Relaxed structures from a DFT study of one He atom in fluorosilicate glass (SiOF) with 7% F (modelled as Si36F8O68)

They can include metastable forms, forms that only their symmetry keeps from distorting, and reference structures, such as a clean host or a free molecule. Many lattices were held, and may come from another functional. Learned potentials proposed many of the starting structures, and made any amorphous part.

A cell of the film with one added He (8 F, 1 He, 68 O and 36 Si atoms), relaxed in r2SCAN+rVV10:
113
Lattice="12.0532 0.0236 -0.2607 0.0233 12.0602 -0.1696 -0.2632 -0.1715 11.6149" pbc="T T T"
O 5.673 3.709 -0.171
Si 4.009 11.269 -0.084
O 10.875 2.61 0.089
O 3.255 7.254 0.072
O 8.968 0.836 0.434
O 11.073 8.541 0.476
O 5.515 11.086 0.496
O 7.091 7.195 0.662
O 3.53 2.563 0.938
O 3.06 0.02 1.13
Si 4.714 3.664 1.115
Si 9.893 1.925 1.192
O 4.058 5.096 1.36
Si 3.393 6.549 1.512
Si 2.952 1.413 1.928
O 8.87 2.97 1.874
Si 10.681 8.425 2.036
Si 6.012 11.153 2.019
O 1.902 6.486 2.107
Si 7.866 7.028 2.07
O 8.375 5.502 2.175
O 9.132 8.016 2.18
F 7.293 10.245 2.154
O 10.85 1.267 2.295
O 1.423 1.669 2.324
O 5.608 3.187 2.395
O 6.326 0.611 2.618
O 4.332 7.36 2.555
O 11.592 7.274 2.721
O 10.953 9.875 2.704
He 8.83 11.943 2.729
Si 8.883 4.19 2.931
O 4.816 10.566 2.913
Si 0.21 1.329 3.327
O 3.895 1.413 3.269
Si 5.471 1.829 3.279
O 6.851 7.299 3.293
Si 0.948 6.577 3.394
O 10.39 4.372 3.456
Si 5.335 7.324 3.827
O 0.442 11.924 3.804
O 0.792 5.066 3.943
Si 11.502 10.729 3.962
O 7.951 3.86 4.215
Si 11.732 4.092 4.287
O 2.7 9.783 4.293
Si 4.29 10.043 4.331
O 0.128 2.522 4.425
O 1.613 7.449 4.582
O 5.065 8.668 4.689
O 6.089 2.088 4.751
O 5.058 6.079 4.837
O 10.264 11.386 4.759
O 8.691 1.465 5.036
Si 7.564 2.618 5.155
Si 1.666 8.934 5.217
O 0.249 9.692 5.186
F 7.466 10.092 5.513
O 4.591 11.145 5.461
O 11.516 4.468 5.848
Si 9.639 0.462 5.879
F 11.336 7.058 6.054
Si 4.771 5.89 6.419
F 10.801 1.305 6.538
O 3.657 4.71 6.64
F 7.513 3.069 6.666
Si 11.851 5.743 6.776
O 2.134 8.852 6.757
O 8.828 11.823 6.892
Si 7.657 10.722 6.957
O 4.174 7.23 7.074
Si 4.742 11.18 7.063
O 6.124 5.523 7.205
O 1.384 5.899 7.288
O 6.3 11.475 7.395
Si 3.388 8.478 7.704
O 4.376 9.76 7.743
O 3.771 0.297 7.786
Si 2.499 4.828 7.76
O 8.054 9.528 7.966
O 1.713 3.458 8.084
O 11.119 5.581 8.183
O 8.481 5.577 8.275
Si 6.914 5.317 8.592
F 3.214 5.305 9.098
Si 9.835 5.534 9.145
Si 3.572 0.944 9.25
O 11.696 2.455 9.231
O 6.646 3.833 9.17
O 2.918 8.119 9.203
O 4.501 2.264 9.348
Si 1.217 2.715 9.435
O 2.028 1.336 9.525
Si 8.431 9.731 9.536
O 9.259 1.566 9.639
O 6.487 6.381 9.726
O 9.998 9.411 9.791
O 8.068 11.266 9.854
O 9.831 4.163 9.976
Si 10.363 2.654 10.114
Si 5.847 2.785 10.085
O 9.933 6.779 10.174
F 0.135 8.039 10.196
O 3.987 11.888 10.157
O 6.757 1.489 10.418
Si 8.172 0.724 10.515
Si 10.719 8.154 10.512
O 7.61 8.708 10.451
F 1.553 3.667 10.662
Si 3.475 8.265 10.712
O 5.084 8.293 10.72
Si 6.514 7.582 10.796
O 2.997 9.696 11.296

A cell of the film with one added He (8 F, 1 He, 68 O and 36 Si atoms), relaxed in r2SCAN+rVV10:
113
Lattice="12.0532 0.0236 -0.2607 0.0233 12.0602 -0.1696 -0.2632 -0.1715 11.6149" pbc="T T T"
Si 4.089 11.303 -0.077
O 3.229 7.335 0.041
O 10.874 2.612 0.098
O 8.931 0.873 0.44
O 11.065 8.538 0.431
O 5.587 11.076 0.52
O 7.069 7.203 0.635
O 3.502 2.584 0.9
Si 4.659 3.717 1.075
O 3.138 0.029 1.155
Si 9.865 1.956 1.195
O 3.967 5.138 1.264
Si 3.344 6.601 1.465
O 8.859 3.034 1.849
Si 2.929 1.439 1.898
O 1.846 6.558 2.043
Si 7.844 7.071 2.049
Si 10.657 8.449 1.988
Si 6.071 11.266 2.041
O 9.097 8.079 2.127
O 1.374 1.641 2.23
O 8.377 5.558 2.203
F 7.441 10.511 2.239
O 10.794 1.291 2.319
O 5.519 3.309 2.4
O 4.296 7.362 2.536
O 6.26 0.763 2.57
O 10.968 9.897 2.64
O 11.537 7.29 2.701
Si 8.877 4.229 2.934
O 4.912 10.627 2.95
Si 0.192 1.349 3.287
O 3.822 1.507 3.273
Si 5.392 1.945 3.273
Si 0.915 6.623 3.348
O 6.816 7.364 3.258
O 10.382 4.386 3.473
Si 5.302 7.348 3.805
O 0.421 11.954 3.784
O 0.788 5.108 3.89
Si 11.482 10.749 3.911
O 7.937 3.877 4.205
O 2.698 9.835 4.224
Si 11.755 4.12 4.257
Si 4.292 10.084 4.321
O 0.173 2.56 4.364
O 1.596 7.5 4.522
O 6.009 2.181 4.748
O 5.015 8.681 4.678
O 10.202 11.379 4.666
O 5.056 6.097 4.817
O 8.575 1.419 4.943
He 9.313 8.307 5.032
Si 7.518 2.631 5.125
O 0.242 9.731 5.147
Si 1.669 8.984 5.157
F 7.385 10.099 5.519
O 4.553 11.17 5.477
Si 9.569 0.456 5.78
O 11.583 4.48 5.826
F 11.394 7.068 6.069
F 10.725 1.345 6.392
Si 4.79 5.903 6.403
F 7.532 3.044 6.648
O 3.696 4.708 6.649
O 2.167 8.888 6.688
O 8.81 11.824 6.834
Si 7.621 10.746 6.949
Si -0.148 5.72 7.033
O 4.182 7.236 7.067
Si 4.723 11.204 7.075
O 6.159 5.552 7.168
O 1.435 5.904 7.299
O 6.28 11.523 7.397
Si 3.391 8.496 7.666
O 4.39 9.77 7.741
O 3.739 0.3 7.818
Si 2.544 4.827 7.775
O 8.022 9.562 7.968
O 1.745 3.462 8.104
O 8.525 5.539 8.219
O 11.163 5.554 8.171
Si 6.953 5.334 8.552
F 3.261 5.307 9.111
Si 9.864 5.534 9.114
O 11.706 2.459 9.238
O 6.651 3.868 9.154
O 2.892 8.153 9.161
Si 3.588 0.983 9.271
O 4.503 2.316 9.308
Si 1.226 2.736 9.458
Si 8.42 9.771 9.532
O 2.047 1.363 9.586
O 9.255 1.601 9.644
O 6.571 6.418 9.68
O 9.991 9.451 9.764
O 8.062 11.307 9.845
O 9.863 4.191 9.992
Si 10.374 2.672 10.123
Si 5.842 2.828 10.067
O 9.93 6.813 10.1
F 0.13 8.08 10.149
O 4.056 -0.087 10.367
O 6.747 1.531 10.405
Si 8.158 0.763 10.512
Si 10.713 8.182 10.463
O 7.614 8.754 10.469
O 5.087 8.281 10.642
F 1.531 3.715 10.671
Si 3.479 8.309 10.658
Si 6.529 7.602 10.764
O 3.056 9.757 11.236
O 5.388 3.57 11.428

A cell of the film with one added He (8 F, 1 He, 68 O and 36 Si atoms), relaxed in r2SCAN+rVV10:
113
Lattice="11.7977 -0.0413 0.3888 -0.0411 11.6705 -0.2597 0.3926 -0.262 12.277" pbc="T T T"
Si 7.217 6.912 0.234
O 0.205 0.325 0.267
Si 2.58 4.04 0.336
O 3.953 4.939 0.36
Si 5.697 9.425 0.376
O 2.965 2.503 0.71
O 9.685 4.197 0.88
O 6.224 7.995 0.878
O 4.213 9.608 0.948
O 6.67 10.575 0.946
Si 2.69 9.137 1.049
Si 6.503 0.498 1.128
O 4.92 0.787 1.24
O 9.573 0.901 1.22
O 1.5 4.569 1.406
O 8.139 6.313 1.397
O 1.825 10.462 1.369
Si 0.381 11.15 1.359
Si 3.965 1.925 1.837
Si 8.661 4.893 1.919
O 11.016 9.992 1.928
O 7.329 3.968 2.05
F 10.578 7.466 1.963
O 2.491 8.035 2.207
O 7.301 1.155 2.381
O 4.883 3.133 2.387
Si 8.895 1.123 2.651
F 0.314 0.483 2.843
Si 10.735 8.733 2.899
Si 6.043 4.022 3.014
Si 1.231 4.586 3.011
O 3.127 1.376 3.112
F 5.551 5.523 3.111
O 9.44 2.412 3.402
O 9.356 5.005 3.379
O 1.183 6.114 3.494
Si 1.588 7.667 3.486
O 0.22 8.544 3.462
F 9.234 -0.088 3.608
O 2.415 3.816 3.8
O 11.648 3.802 3.772
O 9.418 8.898 3.797
Si 10.073 3.726 4.087
Si 2.784 2.344 4.375
O 6.387 3.505 4.506
O 2.401 8.024 4.825
O 7.609 10.322 5.115
O 6.32 0.982 5.232
O 1.55 1.771 5.2
Si 8.807 9.255 5.244
O 4.084 2.447 5.334
Si 5.685 2.446 5.499
O 9.769 3.661 5.663
F 5.131 10.497 5.769
Si 6.507 11.273 5.787
O 0.277 11.353 5.844
F 8.21 7.925 5.857
O 9.934 9.789 6.262
Si 2.028 8.273 6.369
Si 0.748 1.199 6.46
O 0.489 8.769 6.465
He 5.431 6.363 6.552
F 5.986 2.885 6.986
O 3.013 9.397 6.962
Si 11.371 10.048 6.951
Si 9.899 2.93 7.098
O 11.269 2.086 7.15
O 2.199 6.894 7.19
O 8.675 1.906 7.37
O 6.924 -0.039 7.565
O 1.684 1.233 7.764
O 9.876 4.066 8.233
Si 3.714 9.908 8.316
Si 7.915 0.914 8.404
Si 1.686 6.041 8.456
O 5.222 9.329 8.506
O 11.192 10.412 8.517
O 3.778 -0.155 8.603
O 2.556 4.683 8.556
O 11.929 5.662 8.648
Si 2.75 1.036 8.935
O 8.975 -0.015 9.176
O 3.59 2.375 9.195
Si 10.49 5.196 9.199
O 9.511 6.484 9.192
O 7.095 7.612 9.29
O 7.071 1.714 9.523
Si 9.943 10.568 9.53
O 2.829 9.36 9.575
Si 3.34 3.882 9.711
Si 5.755 8.404 9.727
O 9.243 9.121 9.654
O 1.911 6.878 9.827
Si 8.625 7.649 9.866
O 4.77 4.575 10.063
F 1.939 0.667 10.245
O 4.501 7.452 10.186
Si 2.954 7.964 10.395
O 10.701 4.54 10.672
O 10.47 11.129 10.944
O 6.112 9.306 11.032
Si 7.333 2.108 11.064
O 8.71 2.938 11.135
O 2.437 3.839 11.081
Si 5.512 4.502 11.511
O 8.591 7.364 11.455
O 11.14 2.044 11.63
O 6.125 3.007 11.635
Si 10.18 3.36 11.645
O 6.71 5.551 11.721
O 2.601 8.201 11.94
O 7.438 0.786 11.986
Si 11.017 0.551 12.271

A cell of the film with one added He (8 F, 1 He, 68 O and 36 Si atoms), relaxed in r2SCAN+rVV10:
113
Lattice="11.7977 -0.0413 0.3888 -0.0411 11.6705 -0.2597 0.3926 -0.262 12.277" pbc="T T T"
Si 7.217 6.91 0.231
O 0.204 0.323 0.269
Si 2.58 4.041 0.338
O 3.954 4.938 0.36
Si 5.696 9.424 0.376
O 2.964 2.504 0.713
O 9.683 4.194 0.879
O 6.222 7.992 0.874
O 6.669 10.573 0.948
O 4.213 9.605 0.952
Si 6.501 0.497 1.13
Si 2.689 9.135 1.052
O 4.918 0.787 1.243
O 9.571 0.898 1.218
O 1.5 4.57 1.41
O 8.139 6.313 1.395
O 1.824 10.459 1.37
Si 0.38 11.147 1.36
Si 3.964 1.925 1.839
Si 8.66 4.893 1.919
O 11.014 9.989 1.927
F 10.581 7.462 1.967
O 7.327 3.97 2.05
O 2.492 8.033 2.21
O 7.301 1.154 2.382
O 4.882 3.135 2.388
Si 8.895 1.122 2.65
F 0.313 0.48 2.844
Si 10.735 8.731 2.9
Si 6.041 4.024 3.015
Si 1.229 4.587 3.014
O 3.127 1.377 3.115
F 5.548 5.525 3.111
O 9.441 2.412 3.399
O 9.356 5.005 3.377
O 1.178 6.114 3.497
Si 1.587 7.667 3.489
O 0.22 8.546 3.463
F 9.237 -0.088 3.607
He 5.478 8.391 3.734
O 2.414 3.817 3.804
O 11.648 3.801 3.774
O 9.416 8.897 3.797
Si 10.072 3.725 4.085
Si 2.783 2.344 4.378
O 6.385 3.508 4.507
O 2.401 8.022 4.828
O 7.609 10.326 5.112
O 6.321 0.985 5.234
O 1.55 1.769 5.203
Si 8.804 9.256 5.242
O 4.083 2.449 5.336
Si 5.684 2.449 5.5
O 9.764 3.659 5.661
F 5.13 10.501 5.768
Si 6.506 11.275 5.786
O 0.275 11.352 5.843
F 8.202 7.928 5.856
O 9.932 9.787 6.262
Si 2.026 8.272 6.37
Si 0.746 1.197 6.46
O 0.487 8.766 6.465
Si 11.369 10.046 6.95
F 5.985 2.889 6.988
O 3.011 9.396 6.964
O 11.266 2.084 7.147
Si 9.896 2.928 7.097
O 2.199 6.893 7.193
O 8.672 1.906 7.371
O 6.924 -0.041 7.565
O 1.679 1.232 7.766
O 9.875 4.065 8.231
Si 3.711 9.908 8.318
Si 7.914 0.912 8.404
Si 1.684 6.04 8.458
O 5.219 9.33 8.507
O 11.192 10.411 8.516
O 3.774 -0.155 8.605
O 2.552 4.682 8.557
O 11.926 5.664 8.649
Si 2.745 1.035 8.937
O 8.975 -0.016 9.176
O 3.585 2.375 9.197
Si 10.487 5.195 9.198
O 9.507 6.482 9.189
O 7.093 7.614 9.289
O 7.068 1.711 9.523
Si 9.943 10.567 9.529
O 2.826 9.359 9.577
Si 3.337 3.881 9.713
Si 5.753 8.405 9.728
O 9.243 9.12 9.652
O 1.91 6.876 9.83
Si 8.623 7.649 9.864
O 4.768 4.573 10.063
F 1.934 0.666 10.247
O 4.5 7.451 10.187
Si 2.954 7.963 10.397
O 10.698 4.537 10.671
O 10.47 11.127 10.943
O 6.109 9.308 11.033
Si 7.331 2.105 11.064
O 8.709 2.934 11.134
O 2.435 3.839 11.084
Si 5.511 4.5 11.51
O 8.59 7.364 11.453
O 11.139 2.042 11.63
O 6.124 3.005 11.635
Si 10.178 3.358 11.644
O 6.711 5.548 11.719
O 2.602 8.198 11.943
O 7.435 0.783 11.987
Si 11.017 0.55 12.27

A cell of the film with one added He (8 F, 1 He, 68 O and 36 Si atoms), relaxed in r2SCAN+rVV10:
113
Lattice="11.7977 -0.0413 0.3888 -0.0411 11.6705 -0.2597 0.3926 -0.262 12.277" pbc="T T T"
Si 7.215 6.912 0.233
O 0.203 0.324 0.267
Si 2.579 4.04 0.335
O 3.951 4.939 0.359
Si 5.698 9.426 0.375
O 2.963 2.503 0.71
O 9.685 4.197 0.88
O 6.223 7.995 0.877
O 4.213 9.608 0.946
O 6.67 10.576 0.946
Si 2.69 9.136 1.049
Si 6.502 0.499 1.129
O 4.919 0.788 1.239
O 9.572 0.902 1.221
O 1.498 4.569 1.406
O 8.138 6.314 1.396
O 1.824 10.461 1.366
Si 0.38 11.148 1.358
Si 3.964 1.925 1.836
Si 8.66 4.894 1.919
O 11.015 9.99 1.928
O 7.328 3.969 2.049
F 10.579 7.463 1.967
O 2.493 8.036 2.208
O 7.3 1.156 2.381
O 4.882 3.134 2.386
Si 8.894 1.124 2.652
F 0.314 0.481 2.842
Si 10.736 8.732 2.901
Si 6.042 4.022 3.013
Si 1.229 4.587 3.01
O 3.126 1.377 3.111
F 5.551 5.523 3.111
O 9.44 2.413 3.403
O 9.354 5.006 3.379
O 1.182 6.114 3.493
Si 1.588 7.668 3.487
O 0.221 8.546 3.464
F 9.233 -0.087 3.608
O 2.414 3.816 3.8
O 11.647 3.804 3.772
O 9.419 8.899 3.799
Si 10.072 3.727 4.087
Si 2.782 2.344 4.375
O 6.386 3.504 4.505
O 2.402 8.022 4.826
O 7.609 10.322 5.117
O 6.319 0.98 5.231
O 1.549 1.77 5.2
Si 8.807 9.255 5.246
O 4.083 2.447 5.333
Si 5.684 2.445 5.497
O 9.768 3.663 5.663
F 5.132 10.496 5.77
Si 6.507 11.273 5.787
O 0.276 11.353 5.846
F 8.211 7.924 5.858
O 9.934 9.788 6.265
Si 2.028 8.271 6.369
Si 0.748 1.199 6.461
O 0.49 8.768 6.466
F 5.985 2.884 6.985
O 3.014 9.394 6.964
Si 11.372 10.047 6.953
O 11.269 2.086 7.15
Si 9.899 2.931 7.099
O 2.201 6.891 7.189
O 8.675 1.908 7.37
O 6.923 -0.037 7.565
O 1.684 1.233 7.764
O 9.877 4.067 8.234
Si 3.714 9.906 8.317
Si 7.915 0.915 8.403
Si 1.689 6.037 8.454
O 5.223 9.328 8.506
O 11.193 10.411 8.519
O 3.777 -0.157 8.605
O 2.555 4.676 8.551
O 11.93 5.663 8.649
Si 2.749 1.034 8.936
O 8.976 -0.014 9.174
O 3.59 2.372 9.198
Si 10.491 5.197 9.2
O 9.513 6.486 9.191
O 7.095 7.612 9.287
O 7.071 1.715 9.523
Si 9.942 10.569 9.53
O 2.829 9.356 9.576
Si 3.34 3.88 9.711
Si 5.758 8.405 9.727
O 9.239 9.123 9.651
O 1.922 6.868 9.827
Si 8.624 7.65 9.865
O 4.769 4.574 10.062
F 1.936 0.666 10.245
O 4.506 7.451 10.189
Si 2.958 7.96 10.396
O 10.701 4.541 10.673
O 10.466 11.13 10.944
O 6.115 9.308 11.032
Si 7.333 2.109 11.064
O 8.71 2.939 11.135
O 2.435 3.837 11.08
Si 5.51 4.502 11.51
O 8.588 7.365 11.453
He 11.46 8.188 11.475
O 11.139 2.044 11.631
O 6.124 3.007 11.635
Si 10.18 3.361 11.645
O 6.707 5.552 11.721
O 2.603 8.196 11.941
O 7.438 0.787 11.987
Si 11.015 0.552 12.271

A cell of the film with one added He (8 F, 1 He, 68 O and 36 Si atoms), relaxed in r2SCAN+rVV10:
113
Lattice="11.7977 -0.0413 0.3888 -0.0411 11.6705 -0.2597 0.3926 -0.262 12.277" pbc="T T T"
Si 7.215 6.914 0.233
O 0.205 0.326 0.27
Si 2.579 4.043 0.336
O 3.953 4.94 0.36
Si 5.696 9.43 0.378
O 2.965 2.505 0.706
O 9.681 4.199 0.881
O 6.222 7.997 0.876
O 6.672 10.577 0.948
O 4.214 9.612 0.956
Si 6.504 0.501 1.128
Si 2.691 9.139 1.053
O 4.92 0.789 1.237
O 9.573 0.902 1.222
O 1.499 4.571 1.407
O 8.134 6.314 1.399
O 1.823 10.462 1.373
Si 0.379 11.149 1.361
Si 3.962 1.925 1.833
Si 8.656 4.894 1.921
O 11.015 9.99 1.927
F 10.58 7.463 1.963
O 7.325 3.969 2.053
O 2.493 8.035 2.209
O 7.3 1.159 2.38
O 4.88 3.132 2.387
Si 8.894 1.125 2.652
F 0.309 0.482 2.845
Si 10.736 8.731 2.899
Si 6.04 4.018 3.018
Si 1.23 4.588 3.011
O 3.12 1.375 3.104
F 5.549 5.518 3.123
O 9.44 2.413 3.404
O 9.352 5.006 3.38
O 1.184 6.114 3.497
Si 1.589 7.668 3.488
O 0.221 8.545 3.462
F 9.23 -0.087 3.608
O 2.413 3.814 3.799
O 11.646 3.806 3.771
O 9.419 8.895 3.798
Si 10.071 3.728 4.087
Si 2.778 2.339 4.369
O 6.384 3.493 4.508
O 2.402 8.025 4.827
O 7.609 10.312 5.116
O 6.314 0.966 5.224
O 1.543 1.768 5.193
Si 8.809 9.249 5.245
O 4.079 2.435 5.327
Si 5.679 2.429 5.494
O 9.768 3.664 5.664
F 5.134 10.483 5.776
O 0.279 11.349 5.842
Si 6.507 11.264 5.786
F 8.217 7.917 5.859
O 9.935 9.787 6.263
Si 2.028 8.274 6.37
Si 0.746 1.197 6.456
O 0.488 8.766 6.468
F 5.974 2.858 6.986
O 3.011 9.399 6.965
Si 11.372 10.047 6.951
O 11.265 2.079 7.146
Si 9.899 2.931 7.098
O 2.203 6.895 7.192
O 8.672 1.912 7.371
O 6.927 -0.04 7.561
O 1.684 1.236 7.758
O 9.887 4.066 8.235
He 7.097 4.981 8.174
Si 3.713 9.912 8.317
Si 7.915 0.915 8.402
Si 1.687 6.045 8.458
O 5.222 9.336 8.507
O 11.195 10.416 8.516
O 3.776 -0.151 8.603
O 2.552 4.683 8.556
O 11.929 5.673 8.652
Si 2.746 1.039 8.933
O 8.975 -0.015 9.174
O 3.586 2.378 9.197
Si 10.492 5.199 9.202
O 9.508 6.484 9.193
O 7.098 7.626 9.293
O 7.07 1.713 9.523
Si 9.946 10.572 9.53
O 2.829 9.364 9.577
Si 3.337 3.884 9.713
Si 5.756 8.413 9.73
O 9.251 9.123 9.658
O 1.916 6.88 9.83
Si 8.627 7.654 9.869
O 4.766 4.577 10.064
F 1.931 0.669 10.24
O 4.505 7.457 10.187
Si 2.958 7.967 10.397
O 10.702 4.543 10.675
O 10.471 11.135 10.942
O 6.108 9.316 11.036
Si 7.334 2.11 11.063
O 8.712 2.939 11.132
O 2.433 3.843 11.082
Si 5.511 4.505 11.51
O 8.592 7.367 11.457
O 11.141 2.048 11.635
O 6.127 3.011 11.633
Si 10.18 3.363 11.646
O 6.709 5.554 11.718
O 2.606 8.204 11.942
O 7.439 0.789 11.987
Si 11.018 0.555 12.273

A cell of the film with one added He (8 F, 1 He, 68 O and 36 Si atoms), relaxed in r2SCAN+rVV10:
113
Lattice="11.7977 -0.0413 0.3888 -0.0411 11.6705 -0.2597 0.3926 -0.262 12.277" pbc="T T T"
Si 7.226 6.913 0.233
O 0.221 0.316 0.259
Si 2.592 4.034 0.333
O 3.964 4.933 0.357
Si 5.713 9.431 0.38
O 2.975 2.498 0.713
O 9.691 4.192 0.88
O 6.233 7.996 0.878
O 6.697 10.577 0.941
O 4.237 9.623 0.969
Si 6.526 0.501 1.124
Si 2.713 9.152 1.07
O 4.942 0.789 1.227
O 9.592 0.89 1.224
O 1.507 4.569 1.396
O 8.15 6.313 1.395
O 1.845 10.476 1.385
Si 0.398 11.156 1.361
Si 3.983 1.919 1.832
Si 8.67 4.894 1.92
O 11.04 9.994 1.94
F 10.595 7.469 1.963
O 7.338 3.971 2.054
O 2.516 8.051 2.228
O 7.319 1.157 2.379
O 4.896 3.13 2.383
Si 8.913 1.123 2.652
F 0.323 0.504 2.832
Si 10.754 8.731 2.904
Si 6.05 4.022 3.015
Si 1.248 4.583 3.002
O 3.155 1.359 3.108
F 5.554 5.522 3.11
O 9.457 2.416 3.397
O 9.368 5.007 3.378
O 1.218 6.108 3.492
Si 1.609 7.665 3.498
O 0.234 8.532 3.471
F 9.25 -0.083 3.616
O 2.431 3.797 3.777
O 11.662 3.809 3.769
O 9.433 8.899 3.797
Si 10.087 3.729 4.084
Si 2.796 2.329 4.364
O 6.39 3.507 4.508
O 2.413 8.017 4.845
O 7.616 10.322 5.107
O 6.325 0.98 5.226
O 1.559 1.753 5.182
Si 8.811 9.252 5.24
O 4.088 2.444 5.334
Si 5.689 2.443 5.497
O 9.785 3.66 5.661
F 8.207 7.921 5.843
F 5.141 10.495 5.773
O 0.279 11.339 5.828
Si 6.516 11.273 5.782
He 0.973 4.513 6.003
O 9.932 9.778 6.269
Si 0.759 1.182 6.443
Si 2.034 8.282 6.384
O 0.489 8.76 6.468
Si 11.373 10.041 6.948
F 5.992 2.878 6.985
O 3.006 9.422 6.971
O 11.282 2.07 7.139
Si 9.919 2.927 7.096
O 2.221 6.919 7.228
O 8.689 1.914 7.376
O 6.939 -0.036 7.558
O 1.703 1.212 7.74
O 9.919 4.066 8.229
Si 3.719 9.913 8.326
Si 7.927 0.915 8.401
Si 1.696 6.06 8.484
O 5.225 9.326 8.507
O 11.203 10.417 8.513
O 3.795 -0.151 8.625
O 2.555 4.694 8.564
O 11.935 5.704 8.676
Si 2.758 1.04 8.926
O 8.983 -0.017 9.175
O 3.593 2.384 9.172
Si 10.503 5.201 9.207
O 9.501 6.471 9.196
O 7.101 7.619 9.292
O 7.079 1.713 9.52
Si 9.953 10.567 9.527
O 9.259 9.116 9.648
O 2.837 9.359 9.585
Si 3.349 3.884 9.707
Si 5.762 8.409 9.732
O 1.925 6.877 9.866
Si 8.631 7.65 9.867
O 4.78 4.573 10.06
F 1.934 0.69 10.233
O 4.513 7.453 10.196
Si 2.97 7.97 10.415
O 10.717 4.54 10.677
O 10.479 11.126 10.941
O 6.116 9.314 11.037
Si 7.347 2.11 11.059
O 8.723 2.944 11.124
O 2.45 3.827 11.079
Si 5.523 4.501 11.508
O 8.598 7.372 11.457
O 11.147 2.04 11.633
O 6.139 3.007 11.633
Si 10.191 3.359 11.645
O 6.719 5.553 11.719
O 7.463 0.79 11.983
O 2.627 8.216 11.961
Si 11.03 0.546 12.269

A cell of the film with one added He (8 F, 1 He, 68 O and 36 Si atoms), relaxed in r2SCAN+rVV10:
113
Lattice="11.7977 -0.0413 0.3888 -0.0411 11.6705 -0.2597 0.3926 -0.262 12.277" pbc="T T T"
Si 7.197 6.905 0.236
O 0.189 0.314 0.271
Si 2.563 4.033 0.338
O 3.936 4.93 0.361
Si 5.679 9.418 0.381
O 2.947 2.495 0.709
O 9.667 4.188 0.878
O 6.204 7.987 0.882
O 6.656 10.567 0.944
O 4.198 9.604 0.962
Si 6.488 0.491 1.127
Si 2.675 9.132 1.061
O 4.904 0.779 1.236
O 9.556 0.886 1.222
O 1.484 4.562 1.411
O 8.12 6.303 1.397
O 1.808 10.455 1.38
Si 0.363 11.141 1.365
Si 3.948 1.915 1.834
Si 8.643 4.883 1.918
O 11 9.982 1.934
O 7.312 3.957 2.049
F 10.562 7.456 1.968
O 2.478 8.029 2.217
O 7.284 1.147 2.381
O 4.866 3.124 2.385
Si 8.879 1.114 2.653
F 0.293 0.478 2.845
Si 10.72 8.722 2.904
Si 6.026 4.012 3.012
Si 1.216 4.578 3.016
O 3.11 1.365 3.109
F 5.535 5.513 3.105
O 9.427 2.404 3.399
O 9.339 4.996 3.377
O 1.173 6.104 3.502
Si 1.574 7.659 3.495
O 0.204 8.532 3.468
F 9.217 -0.096 3.612
O 2.4 3.803 3.802
O 11.633 3.796 3.777
O 9.402 8.888 3.801
Si 10.057 3.717 4.086
Si 2.768 2.33 4.374
O 6.368 3.497 4.504
O 2.385 8.016 4.836
O 7.586 10.31 5.111
O 6.309 0.974 5.232
O 1.534 1.756 5.198
Si 8.784 9.244 5.245
O 4.068 2.43 5.333
Si 5.669 2.436 5.497
O 9.748 3.651 5.662
He 4.364 5.438 5.822
F 5.111 10.495 5.774
O 0.242 11.349 5.839
Si 6.49 11.265 5.787
F 8.185 7.913 5.856
O 9.905 9.778 6.27
Si 2.006 8.276 6.377
Si 0.729 1.189 6.458
O 0.465 8.765 6.462
F 5.969 2.876 6.985
O 2.984 9.406 6.969
Si 11.345 10.042 6.951
Si 9.883 2.924 7.099
O 11.259 2.087 7.152
O 2.181 6.904 7.209
O 8.664 1.896 7.373
O 6.912 -0.049 7.564
O 1.669 1.21 7.759
O 9.858 4.062 8.231
Si 3.692 9.904 8.325
Si 7.9 0.905 8.405
Si 1.664 6.042 8.466
O 5.199 9.318 8.508
O 11.174 10.406 8.518
O 3.765 -0.159 8.622
O 2.534 4.684 8.56
O 11.907 5.664 8.651
Si 2.729 1.03 8.938
O 8.957 -0.022 9.184
O 3.563 2.374 9.191
Si 10.471 5.189 9.201
O 9.487 6.473 9.198
O 7.074 7.606 9.294
O 7.052 1.707 9.521
Si 9.926 10.56 9.533
O 2.807 9.351 9.582
Si 3.318 3.879 9.713
Si 5.732 8.395 9.731
O 9.225 9.112 9.654
O 1.886 6.871 9.843
Si 8.604 7.642 9.87
O 4.751 4.567 10.064
F 1.912 0.669 10.246
O 4.479 7.441 10.189
Si 2.934 7.956 10.404
O 10.688 4.528 10.671
O 10.455 11.116 10.947
O 6.086 9.298 11.037
Si 7.316 2.101 11.062
O 8.694 2.93 11.13
O 2.417 3.835 11.085
Si 5.494 4.495 11.511
O 8.569 7.362 11.459
O 11.121 2.032 11.633
O 6.109 3.001 11.634
Si 10.163 3.35 11.644
O 6.69 5.546 11.72
O 7.423 0.78 11.986
O 2.589 8.196 11.951
Si 11.001 0.54 12.273
